Relaxed structures: Fm-3m Ag(100) on F-43m ZrCoBi(100)

9 cells of Ag(100) on 4 of ZrCoBi(100), with [01-1] along [01-1]; the film is strained by +0.7% and +0.7% in the plane and −1.1% along its normal. The learned potential PET-MAD placed the film on the substrate, for up to three pairs of terminations. DFT then relaxed up to 6 Å on each side of the interface, with the rest of the substrate held and the rest of the film rigid, and the same atoms of each slab alone.

The interface (Ag54Bi32Co32Zr32), relaxed in r2SCAN+rVV10:
150
Lattice="0 8.7221 0 -8.7221 0 0 0 0 50.4" pbc="T T F"
Co -4.36 2.189 7.377
Co -8.721 6.55 7.377
Bi 0.001 0.213 8.364
Bi -8.72 4.162 8.366
Bi -4.36 4.574 8.364
Bi -4.359 8.523 8.366
Zr -6.335 2.188 8.717
Zr -2.384 2.189 8.716
Zr -1.974 6.549 8.717
Zr -6.745 6.55 8.716
Co -6.539 0.005 10.121
Co -2.176 0.006 10.121
Co -6.537 4.367 10.121
Co -2.178 4.366 10.121
Zr -4.36 0.011 11.582
Zr -8.721 4.372 11.582
Zr -4.361 4.358 11.58
Zr 0 8.719 11.58
Bi -6.547 2.185 11.687
Bi -2.176 2.185 11.686
Bi -6.537 6.546 11.686
Bi -2.186 6.546 11.687
Co -4.361 2.18 13.177
Co 0 2.18 13.177
Co -4.361 6.542 13.177
Co 0 6.542 13.177
Bi -4.361 0 14.718
Bi 0 0 14.718
Zr -6.542 2.18 14.718
Zr -2.18 2.18 14.718
Bi -4.361 4.361 14.718
Bi 0 4.361 14.718
Zr -6.542 6.542 14.718
Zr -2.18 6.542 14.718
Co -6.542 0 16.26
Co -2.18 0 16.26
Co -6.542 4.361 16.26
Co -2.18 4.361 16.26
Zr -4.361 0 17.802
Zr 0 0 17.802
Bi -6.542 2.18 17.802
Bi -2.18 2.18 17.802
Zr -4.361 4.361 17.802
Zr 0 4.361 17.802
Bi -6.542 6.542 17.802
Bi -2.18 6.542 17.802
Co -4.361 2.18 19.344
Co 0 2.18 19.344
Co -4.361 6.542 19.344
Co 0 6.542 19.344
Bi -4.361 0 20.886
Bi 0 0 20.886
Zr -6.542 2.18 20.886
Zr -2.18 2.18 20.886
Bi -4.361 4.361 20.886
Bi 0 4.361 20.886
Zr -6.542 6.542 20.886
Zr -2.18 6.542 20.886
Co -6.542 0 22.428
Co -2.18 0 22.428
Co -6.542 4.361 22.428
Co -2.18 4.361 22.428
Zr -4.361 0 23.97
Zr 0 0 23.97
Bi -6.542 2.18 23.97
Bi -2.18 2.18 23.97
Zr -4.361 4.361 23.97
Zr 0 4.361 23.97
Bi -6.542 6.542 23.97
Bi -2.18 6.542 23.97
Co -4.361 2.18 25.511
Co 0 2.18 25.511
Co -4.361 6.542 25.511
Co 0 6.542 25.511
Bi -4.371 0.007 27.031
Zr -2.167 2.179 27.025
Zr -2.195 6.542 27.025
Bi -8.713 8.714 27.03
Zr -6.55 2.178 27.093
Bi -8.713 4.368 27.062
Bi -4.371 4.353 27.062
Zr -6.534 6.542 27.093
Co -2.181 8.721 28.504
Co -2.18 4.359 28.559
Co -6.541 8.72 28.596
Co -6.542 4.36 28.658
Zr -0.025 0.028 30.091
Bi -2.344 2.184 30.087
Bi -2.017 6.535 30.087
Zr -4.336 8.69 30.092
Zr -0.025 4.237 30.153
Zr -4.336 4.48 30.154
Bi -6.486 2.173 30.269
Bi -6.597 6.545 30.271
Co -0.163 1.972 31.401
Co -4.198 6.74 31.402
Ag -2.181 8.711 32.745
Ag -4.867 2.687 32.772
Ag -8.212 6.013 32.776
Ag -7.963 0.123 33.03
Ag -2.033 2.952 32.971
Ag -2.326 5.745 32.967
Ag -5.12 8.58 33.033
Ag -7.667 3.267 33.128
Ag -5.41 5.433 33.127
Ag -3.565 1.37 34.931
Ag -0.695 1.502 34.946
Ag -3.663 7.197 34.945
Ag -0.795 7.329 34.93
Ag -6.463 1.474 35.003
Ag -3.654 4.251 34.957
Ag -0.704 4.448 34.957
Ag -6.619 7.226 35.002
Ag -6.54 4.35 35.293
Ag -8.001 0.009 36.994
Ag -2.163 2.903 36.984
Ag -2.195 5.795 36.984
Ag -5.08 8.689 36.994
Ag -2.179 8.71 37.003
Ag -5.026 2.849 37.059
Ag -8.029 2.875 37.058
Ag -8.054 5.849 37.059
Ag -5.051 5.824 37.058
Ag -6.54 1.442 39.059
Ag -3.633 1.442 39.059
Ag -0.726 1.442 39.059
Ag -6.54 4.349 39.059
Ag -3.633 4.349 39.059
Ag -0.726 4.349 39.059
Ag -6.54 7.256 39.059
Ag -3.633 7.256 39.059
Ag -0.726 7.256 39.059
Ag -7.997 2.893 41.088
Ag -5.09 2.893 41.088
Ag -2.183 2.893 41.088
Ag -7.997 5.8 41.088
Ag -5.09 5.8 41.088
Ag -2.183 5.8 41.088
Ag -7.997 8.708 41.088
Ag -5.09 8.708 41.088
Ag -2.183 8.708 41.088
Ag -6.544 1.441 43.074
Ag -3.637 1.441 43.074
Ag -0.73 1.441 43.074
Ag -6.544 4.349 43.074
Ag -3.637 4.349 43.074
Ag -0.73 4.349 43.074
Ag -6.544 7.256 43.074
Ag -3.637 7.256 43.074
Ag -0.73 7.256 43.074

The strained slab of Fm-3m Ag(100) alone (Ag54), relaxed in r2SCAN+rVV10:
54
Lattice="0 8.7221 0 -8.7221 0 0 0 0 24" pbc="T T F"
Ag -7.994 2.891 6.978
Ag -5.086 2.891 6.978
Ag -2.179 2.891 6.978
Ag -7.994 5.799 6.978
Ag -5.086 5.799 6.978
Ag -2.179 5.799 6.978
Ag -7.994 8.706 6.978
Ag -5.086 8.706 6.978
Ag -2.179 8.706 6.978
Ag -6.54 1.437 8.948
Ag -3.632 1.437 8.948
Ag -0.725 1.437 8.948
Ag -6.54 4.345 8.948
Ag -3.632 4.345 8.948
Ag -0.725 4.345 8.948
Ag -6.54 7.252 8.948
Ag -3.632 7.252 8.948
Ag -0.725 7.252 8.948
Ag -7.993 2.891 10.967
Ag -5.085 2.891 10.967
Ag -2.178 2.891 10.967
Ag -7.993 5.798 10.967
Ag -5.085 5.798 10.967
Ag -2.178 5.798 10.967
Ag -7.993 8.706 10.967
Ag -5.085 8.706 10.967
Ag -2.178 8.706 10.967
Ag -6.538 1.437 13.01
Ag -3.631 1.437 13.01
Ag -0.724 1.437 13.01
Ag -6.538 4.344 13.01
Ag -3.631 4.344 13.01
Ag -0.724 4.344 13.01
Ag -6.538 7.252 13.01
Ag -3.631 7.252 13.01
Ag -0.724 7.252 13.01
Ag -7.995 2.888 15.039
Ag -5.088 2.888 15.039
Ag -2.18 2.888 15.039
Ag -7.995 5.796 15.039
Ag -5.088 5.796 15.039
Ag -2.18 5.796 15.039
Ag -7.995 8.703 15.039
Ag -5.088 8.703 15.039
Ag -2.18 8.703 15.039
Ag -6.542 1.436 17.024
Ag -3.635 1.436 17.024
Ag -0.728 1.436 17.024
Ag -6.542 4.344 17.024
Ag -3.635 4.344 17.024
Ag -0.728 4.344 17.024
Ag -6.542 7.251 17.024
Ag -3.635 7.251 17.024
Ag -0.728 7.251 17.024
